Relaxed structures: R-3c LaAlO3(10-14) on Fd-3m Si(110)

1 cell of LaAlO3(10-14) on 2 of Si(110), with [1-210] along [001]; the film is strained by +1.6% and +1.5% in the plane and −0.6% along its normal. The learned potential PET-MAD placed the film on the substrate, for up to three pairs of terminations. DFT then relaxed up to 6 Å on each side of the interface, with the rest of the substrate held and the rest of the film rigid, and the same atoms of each slab alone.

The strained slab of R-3c LaAlO3(10-14) alone (14 Al, 14 La and 42 O atoms), relaxed in r2SCAN+rVV10:
70
Lattice="0 5.431 0 -7.6806 0 0 0 0 32" pbc="T T F"
O -5.739 5.279 7.01
O -1.942 5.263 7.069
La -7.675 0.803 7.931
La -3.844 0.848 7.986
O -3.848 3.437 7.964
O -7.672 3.629 8.04
Al -5.735 3.804 8.105
Al -1.945 3.78 8.134
O -1.859 2.149 9.121
O -5.822 2.216 9.207
O -5.644 4.9 9.519
O -2.028 4.821 9.607
O -0.005 0.797 10.645
Al -5.761 0.899 10.682
Al -1.922 0.917 10.682
O -3.838 1.073 10.695
La -7.659 3.596 10.668
La -3.859 3.594 10.729
O -1.81 2.4 11.88
O -5.877 2.264 12.006
O -5.671 4.987 12.029
O -2.011 5.135 12.165
La -3.849 0.914 13.346
La -0.008 0.912 13.345
O -3.849 3.476 13.332
Al -5.766 3.627 13.345
Al -1.925 3.628 13.345
O -0.002 3.778 13.357
O -1.833 2.18 14.581
O -5.65 5.077 14.584
O -5.864 2.358 14.762
O -2.043 4.892 14.763
O -0.016 0.76 15.986
Al -5.773 0.912 15.999
Al -1.933 0.911 15.999
O -3.849 1.062 16.01
La -3.856 3.628 15.999
La -0.016 3.629 16
O -1.817 2.361 17.238
O -5.681 4.896 17.235
O -5.891 2.176 17.417
O -2.031 5.074 17.416
O -3.863 3.476 18.64
La -3.863 0.914 18.654
La -0.023 0.912 18.653
Al -5.78 3.627 18.653
Al -1.94 3.628 18.653
O -0.017 3.778 18.664
O -5.68 5.133 19.827
O -1.846 2.254 19.971
O -2.043 4.977 19.968
O -5.879 2.396 20.11
O -0.022 0.803 21.324
Al -5.781 0.916 21.309
Al -1.948 0.901 21.308
O -3.867 1.062 21.303
La -3.846 3.595 21.267
La -0.055 3.59 21.319
O -5.691 4.819 22.385
O -2.047 4.909 22.479
O -1.879 2.227 22.759
O -5.848 2.147 22.868
Al -5.765 3.771 23.859
Al -1.966 3.798 23.891
La -3.862 0.832 23.996
La -0.03 0.783 24.04
O -3.855 3.439 24.025
O -0.037 3.626 23.961
O -5.763 5.264 24.927
O -1.968 5.287 24.989

The interface (14 Al, 4 H, 14 La, 42 O and 48 Si atoms), relaxed in r2SCAN+rVV10:
122
Lattice="0 5.431 0 -7.6806 0 0 0 0 56" pbc="T T F"
H -7.673 2.223 7.102
H -3.832 2.223 7.102
H -5.749 4.58 7.102
H -1.909 4.58 7.102
Si -5.753 0.02 8.318
Si -1.913 0.02 8.318
Si -7.672 1.355 8.319
Si -3.832 1.355 8.319
Si -7.675 2.723 10.218
Si -3.835 2.723 10.218
Si -5.754 4.077 10.217
Si -1.914 4.077 10.217
Si -5.758 0.004 12.132
Si -1.918 0.004 12.132
Si -7.677 1.359 12.131
Si -3.836 1.359 12.131
Si -3.84 2.716 14.045
Si 0 2.716 14.045
Si -5.76 4.073 14.045
Si -1.92 4.073 14.045
Si -5.76 0 15.966
Si -1.92 0 15.966
Si -3.84 1.358 15.966
Si 0 1.358 15.966
Si -3.84 2.716 17.886
Si 0 2.716 17.886
Si -5.76 4.073 17.886
Si -1.92 4.073 17.886
Si -5.76 0 19.806
Si -1.92 0 19.806
Si -3.84 1.358 19.806
Si 0 1.358 19.806
Si -3.84 2.716 21.726
Si 0 2.716 21.726
Si -5.76 4.073 21.726
Si -1.92 4.073 21.726
Si -5.76 0 23.646
Si -1.92 0 23.646
Si -3.84 1.358 23.646
Si 0 1.358 23.646
Si -7.674 2.727 25.556
Si -3.848 2.707 25.579
Si -5.751 4.079 25.579
Si -1.931 4.067 25.562
Si -0.002 1.344 27.442
Si -1.92 0.011 27.459
Si -3.841 1.365 27.526
Si -5.76 5.429 27.521
Si -0.072 2.553 29.421
Si -3.693 2.831 29.383
Si -5.924 3.966 29.375
Si -1.844 4.224 29.441
O -3.171 1.971 30.817
O -6.47 4.817 30.812
La -0.919 0.686 31.87
La -4.769 0.636 32.024
Al -2.855 3.332 32.097
Al -6.713 3.438 32.093
O -0.948 3.276 32.207
O -4.776 3.487 32.212
O -6.63 1.848 33.091
O -2.793 4.931 33.093
O -2.915 2.143 33.487
O -6.807 4.64 33.466
O -4.789 0.551 34.62
Al -6.723 0.656 34.641
Al -2.852 0.679 34.64
O -0.945 0.784 34.68
La -4.781 3.385 34.672
La -0.946 3.376 34.663
O -6.612 2.142 35.839
O -2.798 4.617 35.837
O -2.979 1.898 36.1
O -6.785 4.857 36.095
La -4.798 0.664 37.302
La -0.958 0.665 37.303
O -0.958 3.228 37.289
Al -6.715 3.379 37.303
Al -2.875 3.379 37.303
O -4.792 3.529 37.314
O -6.623 1.932 38.538
O -2.76 4.828 38.541
O -2.973 2.11 38.719
O -6.833 4.643 38.72
O -4.806 0.512 39.943
Al -6.723 0.663 39.956
Al -2.883 0.664 39.956
O -0.959 0.814 39.967
La -4.806 3.381 39.957
La -0.965 3.379 39.956
O -6.607 2.113 41.195
O -2.79 4.647 41.192
O -3 1.928 41.374
O -6.821 4.825 41.373
La -4.813 0.664 42.61
La -0.973 0.665 42.611
O -0.973 3.228 42.596
Al -6.73 3.379 42.61
Al -2.89 3.379 42.61
O -4.807 3.529 42.621
O -6.661 1.862 43.772
O -2.804 4.894 43.774
O -2.961 2.159 44.086
O -6.813 4.597 44.085
La -4.824 3.391 45.249
O -4.819 0.578 45.27
Al -6.737 0.663 45.265
Al -2.895 0.664 45.265
O -0.978 0.748 45.284
La -0.986 3.37 45.251
O -6.691 2.184 46.315
O -2.86 4.572 46.316
O -2.943 1.899 46.864
O -6.778 4.86 46.864
Al -6.737 3.162 47.825
Al -2.899 3.596 47.827
O -0.987 3.332 47.915
O -4.828 3.426 47.923
La -4.829 0.652 47.981
La -0.989 0.679 47.979
O -6.727 1.687 48.901
O -2.885 5.07 48.902

The strained slab of R-3c LaAlO3(10-14) alone (14 Al, 14 La and 42 O atoms), relaxed in r2SCAN+rVV10:
70
Lattice="0 5.431 0 -7.6806 0 0 0 0 32" pbc="T T F"
O -2.877 1.698 7.05
O -6.715 5.063 7.05
La -4.777 0.657 7.96
La -0.936 0.674 7.959
O -0.939 3.34 8.03
O -4.779 3.42 8.037
Al -2.864 3.163 8.123
Al -6.707 3.598 8.124
O -6.671 1.897 9.075
O -2.825 4.864 9.075
O -2.902 2.191 9.634
O -6.749 4.569 9.634
O -4.788 0.581 10.656
Al -6.708 0.664 10.685
Al -2.87 0.666 10.684
O -0.947 0.748 10.67
La -4.781 3.391 10.698
La -0.942 3.372 10.7
O -6.631 2.165 11.859
O -2.803 4.596 11.859
O -2.958 1.861 12.176
O -6.784 4.899 12.178
La -4.798 0.664 13.346
La -0.958 0.666 13.347
O -0.958 3.228 13.332
Al -6.715 3.38 13.346
Al -2.875 3.379 13.346
O -4.792 3.53 13.357
O -6.623 1.933 14.582
O -2.759 4.829 14.585
O -2.973 2.11 14.763
O -6.833 4.644 14.763
O -4.806 0.513 15.986
Al -6.722 0.664 16
Al -2.882 0.665 16
O -0.959 0.814 16.011
La -4.806 3.381 16
La -0.965 3.38 15.999
O -6.607 2.113 17.238
O -2.79 4.648 17.236
O -3 1.928 17.417
O -6.82 4.826 17.416
O -0.973 3.228 18.64
La -4.813 0.664 18.653
La -0.973 0.666 18.654
Al -6.73 3.38 18.654
Al -2.889 3.379 18.654
O -4.806 3.53 18.665
O -6.661 1.863 19.815
O -2.804 4.894 19.817
O -2.961 2.16 20.129
O -6.812 4.598 20.128
O -4.818 0.578 21.313
Al -6.737 0.663 21.308
Al -2.895 0.664 21.308
O -0.977 0.749 21.328
La -4.824 3.391 21.292
La -0.986 3.371 21.295
O -6.69 2.185 22.358
O -2.86 4.573 22.359
O -2.943 1.9 22.908
O -6.778 4.86 22.908
Al -6.736 3.163 23.868
Al -2.899 3.597 23.87
La -4.829 0.653 24.024
La -0.989 0.679 24.023
O -0.987 3.332 23.959
O -4.827 3.426 23.966
O -6.727 1.687 24.945
O -2.885 5.07 24.945

The interface (14 Al, 4 H, 14 La, 42 O and 48 Si atoms), relaxed in r2SCAN+rVV10:
122
Lattice="0 5.431 0 -7.6806 0 0 0 0 56" pbc="T T F"
H -7.673 2.223 7.079
H -3.832 2.223 7.079
H -5.749 4.58 7.079
H -1.909 4.58 7.079
Si -5.753 0.02 8.295
Si -1.913 0.02 8.295
Si -7.672 1.355 8.296
Si -3.832 1.355 8.296
Si -7.675 2.723 10.195
Si -3.835 2.723 10.195
Si -5.754 4.077 10.194
Si -1.914 4.077 10.194
Si -5.758 0.004 12.109
Si -1.918 0.004 12.109
Si -7.677 1.359 12.108
Si -3.836 1.359 12.108
Si -3.84 2.716 14.022
Si 0 2.716 14.022
Si -5.76 4.073 14.022
Si -1.92 4.073 14.022
Si -5.76 0 15.942
Si -1.92 0 15.942
Si -3.84 1.358 15.942
Si 0 1.358 15.942
Si -3.84 2.716 17.863
Si 0 2.716 17.863
Si -5.76 4.073 17.863
Si -1.92 4.073 17.863
Si -5.76 0 19.783
Si -1.92 0 19.783
Si -3.84 1.358 19.783
Si 0 1.358 19.783
Si -3.84 2.716 21.703
Si 0 2.716 21.703
Si -5.76 4.073 21.703
Si -1.92 4.073 21.703
Si -5.76 0 23.623
Si -1.92 0 23.623
Si -3.84 1.358 23.623
Si 0 1.358 23.623
Si -7.678 2.72 25.544
Si -1.932 4.065 25.536
Si -3.856 2.713 25.55
Si -5.762 4.082 25.554
Si -1.93 0.018 27.423
Si -3.854 1.361 27.488
Si -0.015 1.353 27.452
Si -5.775 5.427 27.496
Si -3.699 2.821 29.34
Si -5.92 3.96 29.349
Si -0.094 2.573 29.44
Si -1.877 4.244 29.406
O -3.172 1.972 30.774
O -6.43 4.824 30.772
La -1.064 0.679 31.883
La -4.892 0.746 32.024
Al -2.945 3.343 32.069
Al -6.795 3.482 32.065
O -4.884 3.256 32.197
O -1.029 3.573 32.193
O -6.9 1.944 33.166
O -3.075 4.875 33.158
O -2.803 2.077 33.364
O -6.71 4.735 33.386
Al -6.814 0.674 34.63
Al -2.937 0.729 34.633
O -4.874 0.861 34.626
La -1.019 3.414 34.643
O -1.04 0.536 34.667
La -4.874 3.431 34.66
O -6.902 2.055 35.952
O -2.845 2.08 35.953
O -6.676 4.766 35.96
O -3.067 4.786 35.956
La -4.88 0.705 37.291
La -1.039 0.704 37.29
O -4.88 3.268 37.277
Al -6.797 3.419 37.29
Al -2.956 3.419 37.29
O -1.033 3.569 37.301
O -2.864 1.972 38.526
O -6.681 4.868 38.529
O -6.895 2.15 38.707
O -3.074 4.683 38.707
O -1.047 0.552 39.93
Al -6.804 0.704 39.944
Al -2.963 0.703 39.944
La -4.887 3.419 39.944
La -1.047 3.421 39.944
O -4.88 0.854 39.955
O -2.848 2.153 41.182
O -6.711 4.687 41.18
O -6.922 1.968 41.361
O -3.062 4.865 41.361
La -4.894 0.705 42.598
La -1.054 0.704 42.597
O -4.894 3.268 42.584
Al -6.811 3.419 42.598
Al -2.971 3.419 42.598
O -1.048 3.569 42.609
O -6.897 2.002 43.861
O -3.074 4.833 43.861
O -2.883 2.102 43.974
O -6.71 4.733 43.977
La -4.896 3.417 45.243
La -1.056 3.424 45.242
O -1.045 0.586 45.257
Al -6.808 0.724 45.254
Al -2.969 0.682 45.254
O -4.884 0.818 45.274
O -6.876 2.2 46.354
O -3.026 4.635 46.354
O -2.896 1.966 46.815
O -6.743 4.869 46.815
Al -6.809 3.19 47.84
Al -2.964 3.646 47.841
O -4.875 3.345 47.93
O -1.033 3.49 47.942
La -4.872 0.723 47.967
La -1.032 0.687 47.968
O -6.824 1.708 48.913
O -2.989 5.129 48.914

The strained slab of R-3c LaAlO3(10-14) alone (14 Al, 14 La and 42 O atoms), relaxed in r2SCAN+rVV10:
70
Lattice="0 5.431 0 -7.6806 0 0 0 0 32" pbc="T T F"
O -2.99 1.722 7.026
O -6.832 5.127 7.026
La -4.943 0.723 7.958
La -1.103 0.695 7.96
O -4.939 3.36 8.001
O -1.098 3.487 8.01
Al -3.009 3.195 8.097
Al -6.846 3.653 8.097
O -6.907 1.969 9.11
O -3.074 4.88 9.11
O -2.949 2.211 9.582
O -6.779 4.638 9.582
O -1.087 0.59 10.655
Al -6.845 0.683 10.683
Al -3.003 0.734 10.683
O -4.927 0.826 10.672
La -4.924 3.422 10.695
La -1.084 3.428 10.694
O -6.943 2.109 11.955
O -3.089 4.739 11.957
O -2.888 2.012 12.075
O -6.748 4.838 12.076
La -4.924 0.709 13.347
La -1.083 0.708 13.346
O -4.924 3.272 13.332
Al -6.841 3.422 13.346
Al -3 3.423 13.346
O -1.077 3.573 13.357
O -2.908 1.976 14.582
O -6.725 4.872 14.585
O -6.939 2.154 14.763
O -3.118 4.687 14.763
O -1.091 0.556 15.986
Al -6.848 0.708 16
Al -3.008 0.707 16
O -4.925 0.858 16.011
La -4.931 3.423 15.999
La -1.091 3.425 16
O -2.892 2.157 17.238
O -6.755 4.691 17.236
O -6.966 1.972 17.417
O -3.106 4.869 17.416
O -4.938 3.272 18.64
La -4.938 0.709 18.654
La -1.098 0.708 18.653
Al -6.855 3.422 18.654
Al -3.015 3.423 18.654
O -1.091 3.573 18.665
O -6.941 2.005 19.916
O -3.118 4.837 19.917
O -2.927 2.106 20.03
O -6.754 4.737 20.033
O -1.089 0.59 21.313
Al -6.852 0.728 21.31
Al -3.013 0.685 21.31
O -4.928 0.822 21.33
La -4.94 3.421 21.299
La -1.1 3.428 21.297
O -6.92 2.204 22.41
O -3.07 4.639 22.41
O -2.94 1.97 22.871
O -6.787 4.873 22.871
Al -6.853 3.194 23.895
Al -3.008 3.65 23.897
La -4.916 0.727 24.023
La -1.076 0.691 24.024
O -4.919 3.349 23.986
O -1.077 3.494 23.998
O -6.868 1.712 24.968
O -3.033 5.133 24.97
